Relaxed structures: Fm-3m K2O(111) on P-6m2 GaSe(0001)

3 cells of K2O(111) on 4 of GaSe(0001), with [11-2] along [11-20]; the film is strained by −3.0% and −3.0% in the plane and +3.7% along its normal. The learned potential PET-MAD placed the film on the substrate, for up to three pairs of terminations. DFT then relaxed up to 6 Å on each side of the interface, with the rest of the substrate held and the rest of the film rigid, and the same atoms of each slab alone.

The interface (32 Ga, 30 K, 15 O and 32 Se atoms), relaxed in r2SCAN+rVV10:
109
Lattice="7.5196 0 0 -3.7598 6.5122 0 0 0 64" pbc="T T F"
Se -0.001 0.003 7.367
Se 3.759 0.003 7.367
Se -1.881 3.259 7.367
Se 1.879 3.259 7.367
Ga -0.002 2.173 8.528
Ga 3.758 2.173 8.528
Ga -1.882 5.429 8.528
Ga 1.878 5.429 8.528
Ga 0.001 2.171 10.969
Ga 3.761 2.171 10.969
Ga -1.879 5.427 10.969
Ga 1.881 5.427 10.969
Se 0 0 12.13
Se 3.76 0 12.13
Se -1.88 3.256 12.13
Se 1.88 3.256 12.13
Se 1.88 1.085 15.397
Se 5.64 1.085 15.397
Se 0 4.341 15.397
Se 3.76 4.341 15.397
Ga 0 0 16.555
Ga 3.76 0 16.555
Ga -1.88 3.256 16.555
Ga 1.88 3.256 16.555
Ga 0 0 18.987
Ga 3.76 0 18.987
Ga -1.88 3.256 18.987
Ga 1.88 3.256 18.987
Se 1.88 1.085 20.145
Se 5.64 1.085 20.145
Se 0 4.341 20.145
Se 3.76 4.341 20.145
Se 0 0 23.412
Se 3.76 0 23.412
Se -1.88 3.256 23.412
Se 1.88 3.256 23.412
Ga 0 2.171 24.569
Ga 3.76 2.171 24.569
Ga -1.88 5.427 24.569
Ga 1.88 5.427 24.569
Ga 0 2.171 27
Ga 3.76 2.171 27
Ga -1.88 5.427 27
Ga 1.88 5.427 27
Se 0 0 28.158
Se 3.76 0 28.158
Se -1.88 3.256 28.158
Se 1.88 3.256 28.158
Se 1.88 1.085 31.425
Se 5.64 1.085 31.425
Se 0 4.341 31.425
Se 3.76 4.341 31.425
Ga -1.878 3.259 32.571
Ga 1.882 3.255 32.577
Ga -3.753 6.51 32.571
Ga 0 6.507 32.571
Ga -1.876 3.273 35.001
Ga 1.881 3.253 35.014
Ga -3.742 6.499 35.001
Ga -0.011 6.503 35.001
Se 5.642 1.087 36.122
Se 1.88 1.082 36.196
Se -0.003 4.343 36.197
Se 3.759 4.342 36.196
K 1.849 3.249 39.284
K -1.907 5.42 39.279
K 5.609 1.081 39.417
O 0.601 1.081 40.471
O 4.356 3.254 40.471
O 0.596 5.419 40.471
K 3.085 1.08 41.346
K -0.648 3.267 41.349
K 3.114 5.407 41.343
K 0.592 1.081 43.227
K 4.357 3.249 43.227
K 0.599 5.428 43.227
O 3.102 1.083 44.221
O -0.657 3.254 44.221
O 3.103 5.423 44.221
K 5.609 1.082 45.162
K 1.85 3.253 45.162
K -1.91 5.424 45.162
K 3.102 1.083 47.028
K -0.657 3.254 47.028
K 3.102 5.425 47.028
O 5.611 1.084 47.993
O 1.851 3.254 47.993
O -1.909 5.425 47.993
K 0.596 1.082 48.954
K 4.356 3.253 48.954
K 0.596 5.424 48.954
K 5.609 1.083 50.819
K 1.849 3.254 50.819
K -1.911 5.425 50.819
O 0.6 1.081 51.762
O 4.36 3.252 51.762
O 0.6 5.423 51.762
K 3.102 1.08 52.733
K -0.658 3.25 52.733
K 3.102 5.421 52.733
K 0.602 1.081 54.592
K 4.361 3.252 54.592
K 0.602 5.423 54.592
O 3.106 1.079 55.545
O -0.653 3.249 55.545
O 3.107 5.42 55.545
K 5.615 1.078 56.642
K 1.855 3.248 56.642
K -1.905 5.419 56.642

The strained slab of Fm-3m K2O(111) alone (30 K and 15 O atoms), relaxed in r2SCAN+rVV10:
45
Lattice="7.5196 0 0 -3.7598 6.5122 0 0 0 30.72" pbc="T T F"
K 5.606 1.086 6.751
K 1.846 3.257 6.751
K -1.914 5.427 6.751
O 0.594 1.087 7.792
O 4.354 3.257 7.792
O 0.594 5.428 7.792
K 3.1 1.086 8.75
K -0.659 3.257 8.75
K 3.1 5.428 8.75
K 0.596 1.087 10.607
K 4.355 3.258 10.607
K 0.596 5.429 10.607
O 3.104 1.088 11.565
O -0.656 3.258 11.565
O 3.104 5.429 11.565
K 5.611 1.087 12.532
K 1.851 3.258 12.532
K -1.909 5.429 12.532
K 3.104 1.089 14.398
K -0.656 3.26 14.398
K 3.104 5.43 14.398
O 5.612 1.089 15.363
O 1.852 3.26 15.363
O -1.907 5.43 15.363
K 0.598 1.087 16.324
K 4.357 3.258 16.324
K 0.598 5.429 16.324
K 5.61 1.089 18.189
K 1.85 3.26 18.189
K -1.909 5.43 18.189
O 0.602 1.087 19.132
O 4.362 3.257 19.132
O 0.602 5.428 19.132
K 3.103 1.085 20.103
K -0.656 3.256 20.103
K 3.103 5.426 20.103
K 0.603 1.087 21.962
K 4.363 3.257 21.962
K 0.603 5.428 21.962
O 3.108 1.084 22.915
O -0.652 3.255 22.915
O 3.108 5.425 22.915
K 5.616 1.083 24.012
K 1.856 3.254 24.012
K -1.903 5.424 24.012

The interface (32 Ga, 30 K, 15 O and 32 Se atoms), relaxed in r2SCAN+rVV10:
109
Lattice="7.5196 0 0 -3.7598 6.5122 0 0 0 64" pbc="T T F"
Se 1.879 1.089 7.367
Se 5.638 1.089 7.367
Se -0.001 4.345 7.367
Se 3.759 4.345 7.367
Ga 3.757 0.003 8.529
Ga 7.517 0.003 8.529
Ga 1.877 3.259 8.529
Ga 5.637 3.259 8.529
Ga 0.001 0 10.97
Ga 3.761 0 10.97
Ga -1.879 3.256 10.97
Ga 1.881 3.256 10.97
Se 1.88 1.085 12.13
Se 5.64 1.085 12.13
Se 0 4.341 12.13
Se 3.76 4.341 12.13
Se 0 0 15.397
Se 3.76 0 15.397
Se -1.88 3.256 15.397
Se 1.88 3.256 15.397
Ga 0 2.171 16.555
Ga 3.76 2.171 16.555
Ga -1.88 5.427 16.555
Ga 1.88 5.427 16.555
Ga 0 2.171 18.986
Ga 3.76 2.171 18.986
Ga -1.88 5.427 18.986
Ga 1.88 5.427 18.986
Se 0 0 20.143
Se 3.76 0 20.143
Se -1.88 3.256 20.143
Se 1.88 3.256 20.143
Se 1.88 1.085 23.41
Se 5.64 1.085 23.41
Se 0 4.341 23.41
Se 3.76 4.341 23.41
Ga 0 0 24.568
Ga 3.76 0 24.568
Ga -1.88 3.256 24.568
Ga 1.88 3.256 24.568
Ga 0 0 27
Ga 3.76 0 27
Ga -1.88 3.256 27
Ga 1.88 3.256 27
Se 1.88 1.085 28.158
Se 5.64 1.085 28.158
Se 0 4.341 28.158
Se 3.76 4.341 28.158
Se 0 0 31.425
Se 3.76 0 31.425
Se -1.88 3.256 31.425
Se 1.88 3.256 31.425
Ga 0.006 2.169 32.572
Ga 3.76 2.166 32.571
Ga -1.879 5.429 32.571
Ga 1.882 5.426 32.576
Ga 0.019 2.155 35.002
Ga 3.754 2.16 35.002
Ga -1.873 5.442 35.002
Ga 1.885 5.419 35.013
Se -1.875 3.257 36.124
Se 1.884 3.248 36.195
Se -3.759 6.51 36.196
Se 0.001 6.51 36.196
K 1.865 0.997 39.281
K 1.862 5.334 39.283
K 5.617 3.162 39.42
O 4.365 0.989 40.475
O 0.612 3.163 40.474
O 4.365 5.336 40.473
K 6.884 0.976 41.344
K -0.637 5.348 41.347
K 3.096 3.164 41.354
K 4.372 0.995 43.228
K 0.603 3.162 43.228
K 4.372 5.333 43.228
O 6.876 0.991 44.223
O 3.115 3.163 44.223
O -0.644 5.334 44.223
K 1.862 0.992 45.162
K 5.622 3.162 45.162
K 1.862 5.333 45.162
K 6.875 0.993 47.028
K 3.115 3.164 47.028
K -0.645 5.334 47.028
O 1.864 0.993 47.993
O 5.624 3.164 47.993
O 1.864 5.334 47.993
K 4.369 0.992 48.954
K 0.609 3.162 48.954
K 4.369 5.333 48.954
K 1.862 0.993 50.819
K 5.622 3.164 50.819
K 1.862 5.334 50.819
O 4.373 0.991 51.762
O 0.613 3.161 51.762
O 4.373 5.332 51.762
K 6.875 0.989 52.733
K 3.115 3.16 52.733
K -0.645 5.33 52.733
K 4.374 0.991 54.592
K 0.614 3.161 54.592
K 4.374 5.332 54.592
O 6.879 0.988 55.545
O 3.119 3.159 55.545
O -0.64 5.329 55.545
K 1.868 0.987 56.642
K 5.627 3.158 56.642
K 1.868 5.328 56.642
